Relaxed structures from a DFT study of interstitial H in amorphous In-Ga-Zn oxide (In:Ga:Zn = 10:1:1)

They can include metastable forms and reference structures, such as a clean host or a free molecule. Learned potentials proposed many of the starting structures, and made any amorphous part.

A periodic cell (Ga6HIn60O105Zn6, charge +1), relaxed in r2SCAN:
178
Lattice="13.3122 0 0 0 13.3122 0 0 0 13.3122" pbc="T T T"
O 5.179 6.28 0.005
In 12.048 8.817 0.188
In 2.26 2.757 0.432
Zn 7.104 5.976 0.519
O 2.953 0.711 0.602
O 9.979 8.15 0.665
O 9.095 5.544 0.789
In 7.467 12.513 0.833
In 10.034 3.648 0.852
O 6.46 4.098 0.896
In 8.006 8.849 0.92
O 5.823 9.243 0.929
Zn 4.799 10.92 0.871
O 1.185 11.692 0.91
O 6.242 0.936 1.063
O 11.011 1.711 1.1
O 3.688 4.137 1.09
Zn 12.959 1.951 1.211
In 2.743 6.117 1.166
O 3.356 8.123 1.168
In 12.379 12.176 1.217
Ga 7.315 2.481 1.369
In 1.911 9.716 1.427
O 11.839 4.665 1.571
O 8.266 10.732 1.575
O 12.469 7.412 1.731
O 12.025 10.254 1.794
In 10.654 6.529 1.919
O 0.169 0.36 2.175
O 7.141 7.27 2.219
O 3.45 11.056 2.166
O 1.281 2.832 2.311
O 8.857 2.891 2.505
In 5.069 7.987 2.488
In 2.229 12.903 2.509
In 5.3 4.329 2.725
O 8.159 13.28 2.748
O 1.497 5.867 2.874
In 9.973 1.105 2.95
O 4.23 6.156 3.01
O 6.359 2.527 3.11
O 5.962 11.756 3.101
O 11.089 12.626 3.053
In 13.162 4.13 3.221
O 1.466 9.056 3.396
In 5.923 0.521 3.51
In 0.137 7.501 3.502
O 3.82 0.58 3.604
In 8.02 11.28 3.562
O 9.686 6.322 3.72
Ga 7.872 6.484 3.702
In 11.363 10.495 3.751
O 11.83 2.404 3.902
In 2.531 2.359 4.133
O 9.443 9.761 4.131
In 4.336 10.935 4.141
In 12.717 0.368 4.231
O 3.946 3.854 4.234
O 6.931 4.968 4.17
Ga 2.812 5.351 4.175
O 4.874 8.936 4.311
O 12.507 5.825 4.435
O 1.404 0.684 4.508
O 2.358 11.536 4.519
In 7.826 2.926 4.634
O 1.318 4.013 4.811
O 12.312 8.871 4.807
O 12.777 11.61 4.936
O 9.373 1.329 4.98
In 0.989 10.075 5.212
O 7.453 7.378 5.275
In 10.672 5.616 5.443
O 6.583 1.124 5.49
O 7.71 11.454 5.569
O 2.659 6.304 5.735
O 9.427 3.956 5.774
In 2.824 13.117 5.824
In 8.771 8.856 5.857
In 11.084 2.425 5.957
In 4.13 7.983 6.009
O 3.245 1.794 6.231
In 0.57 5.402 6.202
O 4.637 11.747 6.151
O 12.281 0.743 6.296
In 6.735 5.657 6.325
In 8.682 13.234 6.382
O 2.555 9.293 6.51
O 6.895 3.551 6.585
O 10.16 7.334 6.612
In 5.232 2.272 6.745
O 11.938 4.341 6.691
O 0.282 7.333 6.887
In 11.947 8.548 6.932
O 5.031 6.436 7.027
O 10.279 11.873 7.008
In 12.377 12.052 7.046
O 0.084 10.145 7.222
In 6.473 10.854 7.197
O 9.777 1.629 7.648
Zn 2.245 2.832 7.599
Zn 3.413 5.421 7.588
O 5.072 9.26 7.587
O 8.115 9.525 7.671
O 2.14 12.406 7.705
In 8.704 3.449 7.819
In 3.54 10.829 7.794
O 1.208 4.418 7.908
O 4.091 3.67 7.987
O 7.609 12.524 8.042
O 8.004 5.525 8.059
In 1.467 8.445 8.2
In 9.766 6.478 8.629
In 9.551 10.777 8.634
O 5.511 1.499 8.727
O 11.1 9.37 8.667
In 12.494 4.494 8.832
O 2.825 6.815 8.825
O 11.8 6.542 8.92
O 10.232 4.294 9.118
O 5.218 11.704 9.063
O 12.643 12.804 9.053
Ga 6.296 13.224 9.13
In 11.077 1.023 9.21
H 6.699 2.497 9.19
O 2.253 1.877 9.305
In 4.506 8.07 9.426
O 2.917 9.662 9.412
O 12.52 2.494 9.529
In 1.454 13.191 9.507
O 7.44 3.054 9.573
O 6.389 7.207 9.675
In 6.852 5.223 9.929
In 4.155 2.732 9.989
O 10.21 12.441 10.071
O 0.625 8.081 10.155
O 9.478 7.64 10.344
In 11.786 8.147 10.338
O 8.276 10.554 10.356
O 4.98 4.675 10.561
In 7.566 8.626 10.614
O 7.188 0.124 10.732
O 0.343 4.784 10.662
O 9.848 1.884 10.813
In 1.808 6.291 10.764
In 0.885 2.669 10.89
Ga 9.865 3.764 10.858
O 1.021 11.378 10.878
In 12.195 11.678 10.92
O 5.566 9.315 11.044
Ga 8.573 12.234 11.002
In 4.761 11.229 11.098
O 3.688 13.039 11.248
O 8.481 4.983 11.252
O 3.257 7.71 11.314
O 0.874 0.642 11.384
Zn 7.497 1.995 11.425
In 1.813 9.446 11.358
O 11.66 9.807 11.625
O 5.545 2.305 11.782
O 2.924 3.185 11.755
O 11.718 6.916 12.193
O 10.936 4.154 12.28
In 9.583 6.61 12.259
O 7.656 7.646 12.539
O 3.363 10.456 12.549
In 1.978 12.548 12.485
In 10.276 0.913 12.626
In 4.869 4.264 12.608
O 11.846 12.834 12.645
In 4.707 8.226 12.7
O 8.957 12.626 12.736
In 4.823 0.653 12.823
In 12.815 5.082 12.772
O 1.487 5.817 12.871
O 5.775 11.996 12.917
O 0.275 3.007 13.006
O 8.496 2.28 13.143
O 0.809 9.002 13.144

A periodic cell (Ga6HIn60O105Zn6, charge +1), relaxed in HSE06:
178
Lattice="13.3122 0 0 0 13.3122 0 0 0 13.3122" pbc="T T T"
In 12.044 8.824 0.196
In 2.252 2.79 0.427
Zn 7.097 5.983 0.509
O 2.928 0.751 0.59
O 9.977 8.153 0.682
O 9.107 5.539 0.773
In 7.477 12.518 0.817
In 10.039 3.643 0.85
O 6.444 4.101 0.886
In 8.006 8.836 0.94
O 5.817 9.205 0.948
Zn 4.821 10.892 0.893
O 1.202 11.704 0.894
O 6.248 0.932 1.047
O 11.009 1.707 1.095
O 3.67 4.168 1.064
Zn 12.957 1.961 1.227
In 2.71 6.12 1.165
O 3.34 8.102 1.199
In 12.39 12.185 1.233
Ga 7.317 2.483 1.354
In 1.926 9.722 1.422
O 11.838 4.666 1.577
O 8.198 10.721 1.594
O 12.443 7.431 1.746
O 11.993 10.278 1.786
In 10.649 6.522 1.907
O 0.192 0.353 2.186
O 7.145 7.251 2.228
O 3.447 11.064 2.168
O 1.254 2.853 2.304
O 8.86 2.882 2.485
In 5.067 7.964 2.494
In 2.235 12.908 2.495
In 5.289 4.319 2.715
O 8.18 13.281 2.706
O 1.496 5.896 2.88
In 9.966 1.111 2.958
O 4.241 6.143 3.005
O 6.362 2.534 3.072
O 5.941 11.798 3.132
O 11.105 12.65 3.06
In 13.152 4.144 3.227
O 1.42 9.091 3.384
In 5.872 0.553 3.497
In 0.125 7.515 3.497
O 3.776 0.619 3.554
In 8.011 11.324 3.564
O 9.694 6.3 3.709
Ga 7.878 6.438 3.694
In 11.368 10.498 3.749
O 11.824 2.399 3.908
In 2.498 2.362 4.141
In 4.33 10.941 4.145
In 12.718 0.366 4.234
O 3.91 3.846 4.187
O 6.925 4.942 4.181
Ga 2.81 5.36 4.166
O 9.444 9.82 4.17
O 4.848 8.939 4.299
O 12.51 5.836 4.442
O 2.365 11.556 4.526
O 1.386 0.7 4.556
In 7.788 2.904 4.651
O 1.306 4.031 4.799
O 12.304 8.872 4.808
O 12.772 11.604 4.932
O 9.339 1.321 4.991
In 0.998 10.095 5.209
O 7.493 7.339 5.268
O 6.485 1.212 5.438
In 10.673 5.592 5.433
O 7.696 11.575 5.544
O 2.662 6.309 5.727
O 9.42 3.941 5.774
In 8.816 8.795 5.833
In 2.811 13.124 5.842
In 11.072 2.42 5.948
In 4.137 8.005 6.015
O 3.246 1.793 6.236
In 0.572 5.408 6.198
O 4.629 11.745 6.152
O 12.236 0.721 6.281
In 6.758 5.65 6.335
In 8.761 13.214 6.426
O 2.56 9.301 6.516
O 6.9 3.559 6.622
O 10.193 7.306 6.612
O 11.932 4.33 6.676
In 5.218 2.292 6.767
O 0.286 7.322 6.924
In 11.971 8.543 6.916
O 5.048 6.445 6.974
In 12.375 12.046 7.041
In 6.494 10.882 7.148
O 10.296 11.849 7.053
O 0.083 10.151 7.202
Zn 2.243 2.828 7.615
Zn 3.436 5.442 7.571
O 5.094 9.285 7.585
O 8.14 9.566 7.582
O 9.796 1.623 7.66
O 2.168 12.407 7.725
In 8.714 3.442 7.823
In 3.567 10.834 7.813
O 1.186 4.409 7.888
O 4.076 3.681 7.993
O 7.57 12.547 8.018
O 8.026 5.525 8.068
In 1.49 8.441 8.199
In 9.789 6.458 8.641
In 9.578 10.716 8.642
O 5.509 1.514 8.742
O 11.111 9.314 8.653
In 12.502 4.477 8.818
O 2.845 6.826 8.821
O 11.802 6.503 8.962
O 12.648 12.79 9.048
O 10.237 4.268 9.118
O 5.195 11.72 9.108
Ga 6.28 13.227 9.134
In 11.101 1.02 9.219
H 6.721 2.503 9.202
O 2.268 1.867 9.318
In 4.512 8.08 9.443
O 2.919 9.657 9.41
O 12.545 2.489 9.507
In 1.44 13.193 9.497
O 7.462 3.046 9.583
O 6.389 7.204 9.673
In 6.885 5.232 9.935
In 4.16 2.746 9.994
O 10.231 12.417 10.068
O 0.635 8.091 10.15
O 9.47 7.63 10.334
In 11.8 8.128 10.341
O 8.294 10.531 10.336
O 5.04 4.643 10.566
In 7.562 8.612 10.633
O 7.208 0.113 10.716
O 0.357 4.785 10.652
O 9.912 1.869 10.827
In 1.79 6.304 10.763
In 0.896 2.681 10.88
Ga 9.88 3.747 10.863
O 1.025 11.386 10.907
In 12.199 11.672 10.936
O 5.575 9.301 11.046
Ga 8.587 12.22 10.977
In 4.759 11.208 11.129
O 8.511 4.987 11.24
O 0.842 0.657 11.349
O 3.244 7.692 11.305
O 3.658 12.982 11.323
Zn 7.46 1.977 11.436
In 1.813 9.45 11.367
O 11.682 9.791 11.614
O 2.918 3.212 11.742
O 5.51 2.281 11.798
O 11.71 6.914 12.2
O 10.943 4.145 12.287
In 9.589 6.615 12.257
O 7.691 7.658 12.547
In 1.918 12.617 12.489
In 10.276 0.895 12.636
In 4.868 4.278 12.603
O 3.429 10.316 12.565
In 4.655 8.249 12.71
O 8.954 12.616 12.716
O 11.846 12.816 12.662
In 4.803 0.639 12.847
In 12.81 5.071 12.755
O 1.457 5.834 12.872
O 5.768 11.993 12.935
O 0.284 3.005 12.997
O 8.495 2.279 13.127
O 0.803 9.029 13.153
O 5.188 6.298 13.275

A periodic cell (Ga6HIn60O105Zn6, charge -1), relaxed in r2SCAN:
178
Lattice="13.3122 0 0 0 13.3122 0 0 0 13.3122" pbc="T T T"
O 4.993 6.403 0.153
In 12.07 8.822 0.208
In 2.227 2.824 0.39
Zn 7.063 5.985 0.369
O 2.889 0.752 0.615
O 9.105 5.582 0.695
O 9.97 8.206 0.705
In 9.994 3.659 0.778
In 7.532 12.618 0.783
O 1.157 11.718 0.899
O 3.691 4.143 1.047
O 6.436 4.143 1.014
In 7.981 8.876 0.967
O 5.813 9.277 0.999
O 6.224 0.973 1.091
O 10.997 1.711 1.104
In 2.768 6.139 1.113
Zn 12.947 1.955 1.213
Zn 5.035 11.051 1.188
In 12.342 12.184 1.234
O 3.301 8.172 1.258
Ga 7.301 2.522 1.391
In 1.923 9.77 1.417
O 11.804 4.663 1.537
O 8.233 10.789 1.558
O 12.419 7.42 1.755
O 12.009 10.264 1.813
In 10.616 6.514 1.917
O 0.132 0.361 2.199
O 7.144 7.247 2.212
O 3.428 11.118 2.179
O 1.244 2.845 2.287
O 8.857 2.93 2.481
In 5.068 7.941 2.48
In 2.199 12.937 2.503
O 8.135 13.309 2.744
In 5.285 4.331 2.767
O 1.491 5.887 2.837
In 9.961 1.149 2.95
O 4.222 6.153 3.06
O 5.91 11.744 3.073
O 11.04 12.631 3.064
O 6.367 2.525 3.158
In 13.126 4.152 3.195
O 1.415 9.101 3.389
In 5.904 0.53 3.53
In 0.128 7.511 3.495
O 3.797 0.593 3.6
In 8.011 11.311 3.55
O 9.659 6.304 3.73
Ga 7.84 6.46 3.714
In 11.336 10.485 3.766
O 11.797 2.404 3.909
In 2.492 2.363 4.131
O 9.401 9.772 4.133
O 3.899 3.85 4.223
O 6.907 4.959 4.233
Ga 2.785 5.367 4.152
In 4.283 10.922 4.176
In 12.674 0.374 4.254
O 4.862 8.938 4.297
O 12.474 5.842 4.415
O 1.366 0.692 4.519
O 2.32 11.55 4.538
In 7.806 2.935 4.686
O 1.284 4.024 4.776
O 12.276 8.863 4.822
O 12.742 11.611 4.938
O 9.335 1.342 4.97
In 0.968 10.074 5.219
O 7.428 7.369 5.283
O 6.546 1.115 5.512
In 10.643 5.628 5.489
O 7.642 11.533 5.535
O 2.628 6.318 5.714
O 9.399 3.959 5.816
In 2.795 13.123 5.837
In 8.784 8.806 5.86
In 11.028 2.444 5.974
In 4.137 7.983 6.004
O 3.218 1.794 6.216
In 0.562 5.407 6.175
O 4.616 11.75 6.155
O 12.204 0.73 6.315
In 6.751 5.654 6.4
In 8.654 13.251 6.399
O 2.566 9.293 6.497
O 6.874 3.527 6.64
O 11.967 4.34 6.633
O 10.144 7.338 6.654
In 5.21 2.247 6.796
O 0.262 7.316 6.911
O 5.009 6.432 7.012
In 11.922 8.517 6.965
O 10.225 11.841 6.984
In 12.316 12.001 7.045
O 0.096 10.128 7.196
In 6.47 10.873 7.194
O 9.711 1.585 7.639
Zn 2.224 2.829 7.6
Zn 3.398 5.42 7.592
O 5.083 9.265 7.593
O 8.109 9.554 7.634
O 2.136 12.383 7.704
In 3.551 10.824 7.824
In 8.603 3.393 7.93
O 4.056 3.669 7.949
O 1.213 4.439 7.886
O 7.548 12.55 8.044
O 7.972 5.498 8.113
In 1.472 8.435 8.187
O 5.397 1.46 8.741
O 11.22 9.521 8.67
In 9.541 10.751 8.653
In 12.487 4.49 8.79
O 2.815 6.81 8.825
In 9.69 6.371 8.892
O 11.736 6.562 8.943
O 10.345 4.146 8.982
O 12.638 12.774 9.021
In 11.125 1.035 9.143
O 5.18 11.704 9.118
Ga 6.246 13.246 9.152
O 2.265 1.847 9.279
O 12.646 2.445 9.37
O 2.896 9.627 9.397
In 4.503 8.039 9.46
In 1.426 13.197 9.474
O 6.399 7.208 9.701
In 4.158 2.749 9.978
O 7.857 3.26 9.96
O 10.218 12.408 10.032
In 6.875 5.225 10.149
O 0.615 8.072 10.143
O 9.529 7.973 10.323
In 11.787 8.208 10.318
O 8.176 10.641 10.316
O 4.858 4.706 10.502
O 0.302 4.784 10.633
In 7.532 8.69 10.614
Ga 9.758 3.717 10.726
O 7.149 0.145 10.755
O 10.012 1.808 10.769
In 0.88 2.665 10.846
O 8.957 5.459 10.822
In 1.798 6.265 10.77
O 1.014 11.38 10.865
In 12.183 11.686 10.908
Ga 8.58 12.3 10.959
O 5.535 9.328 11.066
In 4.768 11.25 11.181
O 0.823 0.635 11.344
O 3.235 7.686 11.325
In 1.788 9.441 11.341
O 3.67 13.034 11.324
Zn 7.386 2.029 11.404
O 2.842 3.181 11.703
O 11.689 9.828 11.661
O 5.467 2.341 11.832
H 6.856 5.089 12.113
O 10.892 4.009 12.201
O 11.74 6.945 12.2
In 9.61 6.823 12.26
O 3.345 10.37 12.537
In 1.924 12.581 12.478
In 10.338 0.955 12.592
In 4.926 4.369 12.59
O 7.643 7.744 12.552
In 12.742 5.04 12.709
O 9.009 12.656 12.697
O 11.869 12.828 12.652
In 4.583 8.375 12.761
In 4.774 0.687 12.881
O 1.44 5.784 12.869
O 0.23 2.986 12.979
O 5.764 12.028 12.997
O 8.45 2.288 13.125
O 0.815 9.005 13.155

A periodic cell (Ga6HIn60O105Zn6, charge -1), relaxed in HSE06:
178
Lattice="13.3122 0 0 0 13.3122 0 0 0 13.3122" pbc="T T T"
O 4.99 6.402 0.133
In 12.064 8.83 0.208
In 2.222 2.836 0.38
Zn 7.063 5.985 0.375
O 2.879 0.776 0.604
O 9.119 5.578 0.689
O 9.962 8.205 0.711
In 10.004 3.654 0.775
In 7.537 12.62 0.776
O 1.173 11.729 0.885
O 6.428 4.139 1.016
O 3.679 4.154 1.015
In 7.976 8.861 0.984
O 5.802 9.248 1.011
O 6.231 0.968 1.087
O 11.002 1.705 1.095
In 2.762 6.134 1.098
Zn 12.947 1.967 1.225
Zn 5.072 11.036 1.227
In 12.361 12.2 1.243
O 3.292 8.156 1.266
Ga 7.312 2.52 1.385
In 1.941 9.775 1.403
O 11.808 4.668 1.54
O 8.162 10.775 1.577
O 12.392 7.447 1.768
O 11.974 10.292 1.792
In 10.613 6.509 1.906
O 0.164 0.356 2.21
O 7.142 7.238 2.228
O 3.431 11.12 2.182
O 1.223 2.864 2.278
O 8.871 2.924 2.458
In 5.058 7.929 2.485
In 2.213 12.941 2.476
O 8.166 13.31 2.705
In 5.285 4.321 2.764
O 1.498 5.913 2.83
In 9.963 1.161 2.96
O 4.236 6.14 3.049
O 6.384 2.529 3.136
O 5.895 11.783 3.103
O 11.064 12.659 3.064
In 13.126 4.172 3.192
O 1.386 9.133 3.37
In 5.857 0.561 3.524
In 0.131 7.523 3.478
O 3.757 0.627 3.553
In 8.015 11.356 3.553
O 9.664 6.28 3.715
Ga 7.844 6.423 3.711
In 11.351 10.491 3.753
O 11.786 2.396 3.912
In 2.463 2.365 4.137
Ga 2.784 5.374 4.139
O 3.868 3.842 4.174
O 9.415 9.832 4.164
In 4.276 10.928 4.182
In 12.678 0.374 4.253
O 6.902 4.939 4.252
O 4.836 8.942 4.29
O 12.485 5.856 4.416
O 2.328 11.571 4.547
O 1.347 0.714 4.575
In 7.767 2.911 4.721
O 1.276 4.042 4.76
O 12.291 8.871 4.809
O 12.739 11.611 4.932
O 9.301 1.333 4.984
In 0.977 10.092 5.211
O 7.467 7.34 5.281
O 6.453 1.19 5.475
In 10.646 5.61 5.474
O 7.641 11.628 5.514
O 2.633 6.319 5.705
O 9.394 3.949 5.815
In 8.824 8.767 5.834
In 2.78 13.131 5.858
In 11.015 2.442 5.963
In 4.144 8.002 6.013
O 3.22 1.793 6.218
In 0.561 5.411 6.168
O 4.611 11.747 6.156
O 12.161 0.714 6.296
In 6.774 5.652 6.413
In 8.725 13.231 6.444
O 2.568 9.294 6.501
O 11.957 4.332 6.618
O 10.189 7.333 6.615
O 6.88 3.532 6.684
In 5.196 2.263 6.824
O 0.264 7.305 6.943
In 11.947 8.52 6.933
O 5.028 6.439 6.969
O 10.239 11.826 7.034
In 12.315 12.004 7.036
In 6.489 10.893 7.146
O 0.091 10.142 7.172
Zn 2.218 2.829 7.611
Zn 3.423 5.438 7.577
O 5.103 9.289 7.587
O 8.135 9.59 7.555
O 9.725 1.585 7.655
O 2.161 12.381 7.723
In 3.574 10.826 7.84
In 8.616 3.395 7.943
O 1.186 4.434 7.867
O 4.038 3.675 7.958
O 7.499 12.572 8.014
O 7.992 5.506 8.124
In 1.492 8.424 8.185
O 11.225 9.46 8.65
In 9.567 10.689 8.665
O 5.379 1.464 8.759
In 12.49 4.478 8.781
O 2.833 6.814 8.828
In 9.7 6.348 8.927
O 10.349 4.129 8.994
O 11.729 6.526 8.979
O 12.634 12.771 9.015
In 11.138 1.036 9.156
O 5.154 11.711 9.163
Ga 6.221 13.241 9.156
O 2.26 1.835 9.282
O 12.653 2.444 9.367
O 2.896 9.616 9.388
In 4.499 8.05 9.483
In 1.407 13.199 9.464
O 6.387 7.204 9.718
In 4.148 2.749 9.988
O 7.883 3.261 9.974
O 10.23 12.378 10.033
O 0.621 8.079 10.137
In 6.89 5.226 10.163
O 9.519 7.965 10.325
In 11.795 8.189 10.315
O 8.187 10.616 10.296
O 4.895 4.672 10.512
O 0.314 4.785 10.625
In 7.523 8.676 10.635
O 7.167 0.135 10.733
Ga 9.764 3.704 10.736
O 10.055 1.796 10.788
In 0.881 2.664 10.842
O 8.967 5.455 10.833
In 1.782 6.28 10.772
O 1.01 11.385 10.873
In 12.184 11.684 10.922
Ga 8.584 12.28 10.938
O 5.536 9.321 11.083
In 4.764 11.239 11.214
O 0.808 0.635 11.325
O 3.224 7.682 11.323
In 1.78 9.447 11.342
Zn 7.37 2.019 11.401
O 3.666 13.009 11.375
O 11.706 9.814 11.642
O 2.828 3.172 11.688
O 5.453 2.323 11.848
H 6.87 5.07 12.115
O 10.893 4.016 12.208
O 11.733 6.946 12.207
In 9.612 6.824 12.265
O 3.35 10.32 12.534
In 1.902 12.611 12.469
In 10.324 0.932 12.606
In 4.944 4.365 12.591
O 7.66 7.75 12.563
In 12.743 5.034 12.69
O 8.995 12.64 12.681
O 11.858 12.81 12.664
In 4.563 8.369 12.768
In 4.768 0.68 12.902
O 1.422 5.801 12.864
O 0.238 2.989 12.97
O 5.759 12.025 13.018
O 8.456 2.28 13.116
O 0.806 9.032 13.159

A periodic cell (Ga6HIn60O105Zn6, charge +1), relaxed in r2SCAN:
178
Lattice="13.3122 0 0 0 13.3122 0 0 0 13.3122" pbc="T T T"
In 12.064 8.822 0.231
In 2.212 2.829 0.398
Zn 7.146 5.969 0.476
O 2.865 0.755 0.607
O 9.987 8.188 0.722
In 9.999 3.657 0.81
O 9.106 5.577 0.793
In 7.454 12.542 0.809
O 6.444 4.084 0.872
Zn 4.798 10.923 0.873
O 1.158 11.686 0.943
O 6.213 0.944 1.044
In 7.994 8.884 0.984
O 5.812 9.257 0.977
O 11.002 1.708 1.12
O 3.648 4.198 1.066
Zn 12.954 1.941 1.234
In 2.639 6.141 1.173
O 3.35 8.094 1.186
In 12.344 12.179 1.278
Ga 7.303 2.474 1.359
In 1.934 9.715 1.44
O 11.814 4.656 1.536
O 8.258 10.781 1.581
O 12.458 7.411 1.766
O 12.011 10.257 1.842
In 10.646 6.523 1.946
O 0.145 0.354 2.236
O 7.139 7.259 2.231
O 3.447 11.074 2.174
O 1.241 2.847 2.295
O 8.842 2.904 2.462
In 5.068 7.966 2.497
In 2.192 12.892 2.546
O 8.147 0.009 2.722
In 5.287 4.332 2.706
O 1.468 5.881 2.908
In 9.958 1.131 2.961
O 4.224 6.149 3.017
O 6.354 2.535 3.098
O 5.951 11.79 3.113
O 11.061 12.634 3.123
In 13.14 4.148 3.212
O 1.457 9.056 3.409
In 5.886 0.546 3.521
In 0.109 7.515 3.546
O 3.776 0.594 3.596
In 8.021 11.335 3.564
O 9.66 6.317 3.739
Ga 7.844 6.465 3.721
In 11.347 10.493 3.799
O 11.811 2.395 3.933
In 2.496 2.354 4.149
O 9.413 9.773 4.123
In 4.339 10.938 4.149
O 3.916 3.837 4.189
O 6.901 4.953 4.208
Ga 2.814 5.351 4.174
In 12.683 0.376 4.308
O 4.876 8.94 4.311
O 12.467 5.819 4.431
O 2.356 11.548 4.53
O 1.363 0.697 4.588
In 7.778 2.929 4.679
O 1.294 4.012 4.806
O 12.288 8.874 4.846
O 9.345 1.352 4.987
O 12.788 11.611 4.97
In 1.014 10.058 5.23
O 7.432 7.364 5.294
O 6.544 1.165 5.486
In 10.639 5.616 5.462
O 7.717 11.507 5.567
O 2.692 6.287 5.741
O 9.388 3.963 5.817
In 8.766 8.842 5.842
In 2.833 13.122 5.851
In 11.037 2.46 5.965
In 4.164 7.983 6.017
O 3.24 1.803 6.24
In 0.566 5.389 6.2
O 4.65 11.756 6.152
O 12.202 0.748 6.425
In 6.731 5.653 6.375
In 8.708 13.246 6.399
O 2.596 9.293 6.522
O 10.142 7.344 6.621
O 6.886 3.549 6.668
O 11.924 4.355 6.689
In 5.224 2.263 6.815
O 0.347 7.343 6.822
In 11.964 8.48 6.987
O 10.3 11.891 7.018
O 5.035 6.455 7.078
In 12.403 11.96 7.062
O 0.131 10.09 7.228
In 6.496 10.88 7.203
Zn 2.228 2.834 7.613
Zn 3.395 5.431 7.584
O 5.109 9.273 7.601
O 9.753 1.638 7.678
O 8.136 9.543 7.651
O 2.174 12.378 7.723
In 3.584 10.82 7.81
In 8.659 3.438 7.918
O 1.199 4.432 7.918
O 4.064 3.686 7.992
O 7.614 12.545 8.04
O 8 5.532 8.098
In 1.489 8.444 8.205
In 9.567 10.779 8.631
In 9.757 6.508 8.655
O 11.174 9.454 8.675
O 5.433 1.461 8.754
In 12.459 4.531 8.828
O 11.818 6.644 8.834
O 2.815 6.814 8.843
In 11.309 0.968 8.952
O 12.74 12.714 9.037
O 5.245 11.731 9.103
Ga 6.327 13.265 9.147
O 10.262 4.383 9.153
O 2.273 1.858 9.309
O 12.603 2.496 9.397
In 4.51 8.045 9.44
O 2.944 9.669 9.445
In 1.552 13.155 9.542
O 6.401 7.215 9.682
O 7.9 3.196 9.942
In 4.169 2.738 9.973
In 6.894 5.242 9.988
O 10.264 12.421 10.051
O 0.629 8.088 10.162
H 9.227 1.414 10.331
O 9.509 7.75 10.316
In 11.793 8.183 10.34
O 8.253 10.587 10.324
O 5.033 4.642 10.559
In 7.551 8.664 10.604
O 7.337 0.215 10.682
O 10.056 1.78 10.692
O 0.281 4.793 10.653
In 0.877 2.675 10.841
Ga 9.599 3.845 10.827
In 1.775 6.276 10.785
O 1.023 11.357 10.941
In 12.196 11.676 10.937
O 5.548 9.313 11.033
Ga 8.626 12.224 11
In 4.697 11.203 11.092
O 0.796 0.647 11.338
O 3.247 7.662 11.341
O 3.571 12.98 11.285
O 8.468 5.261 11.38
In 1.823 9.423 11.39
Zn 7.276 2.062 11.459
O 2.862 3.269 11.711
O 11.667 9.806 11.671
O 5.395 2.278 11.828
O 10.853 3.955 12.197
O 11.707 6.901 12.191
In 9.583 6.795 12.299
In 1.848 12.61 12.528
In 4.833 4.316 12.604
O 7.674 7.798 12.554
O 3.413 10.334 12.601
In 10.297 0.908 12.651
In 12.718 5.015 12.72
In 4.701 8.253 12.713
O 8.982 12.616 12.738
O 11.865 12.828 12.684
In 4.725 0.619 12.869
O 1.402 5.779 12.882
O 5.75 12.014 12.891
O 0.224 2.971 12.977
O 8.48 2.257 13.071
O 0.819 8.978 13.179
O 5.268 6.309 13.266
